Hf2ScRh2In3 (Ama2)

This crystal was derived from Hf3Rh2In3 (P-62m; itself a constructed crystal) by replacing 33.3% of the Hf by Sc in an ordered pattern.

The geometry is from r2SCAN (VASP, 450 eV cutoff) under symmetry constraints. Values from PBEsol (VASP) and the machine-learned potential PET-OMat-S follow a separate relaxation.

Computing times, on virtual CPUs of a shared Intel Xeon server
Method | k-points | One run
r2SCAN (VASP) | 5×5×5 | not given
r2SCAN (GPAW) | 5×5×5 | 31 min on 8 CPUs
PBEsol (VASP) | 5×5×5 | not given
OFR2 (VASP) | 5×5×5 | not given
PET-OMat-S | n/a | under 1 s on 1 CPU
One run is the wall time to compute the 16-atom cell from scratch, at fixed geometry with those k-points, plus any analysis of its bands, orbitals and charges, which differs between methods.

The density of states is a broadened average over interpolated bands, and can be 20% or more from the value at the Fermi level itself.

Method | Formation energy (eV/atom) | Volume per atom (Å³) | Bulk modulus (GPa) | Density of states within 0.4 eV of E_F (states/eV per atom)
r2SCAN | −0.695 | 19.62 | n/a | 0.50
PBEsol | −0.631 | 19.18 | n/a | 0.54
PET-OMat-S | −0.603 | 19.96 | 108 | n/a

It has no band gap in r2SCAN.

At 0 K, PET-OMat-S finds no imaginary vibration in a supercell of 32 atoms. Its r2SCAN energy of mixing from Hf3Rh2In3 and Sc3Rh2In3 in the P-62m structure is −3 meV/atom.

The crystal is orthorhombic, Ama2 (No. 40), with a = 6.594 Å, b = 12.789 Å, c = 7.447 Å. Its sites are Rh 8c (0.500, 0.1655, 0.499); In 4a (0, 0, 0.768), 8c (0.503, 0.1170, 0.117); Hf 4b (1/4, 0.0004, 0.425), 4b (1/4, 0.2879, 0.287); Sc 4b (1/4, 0.2104, 0.789).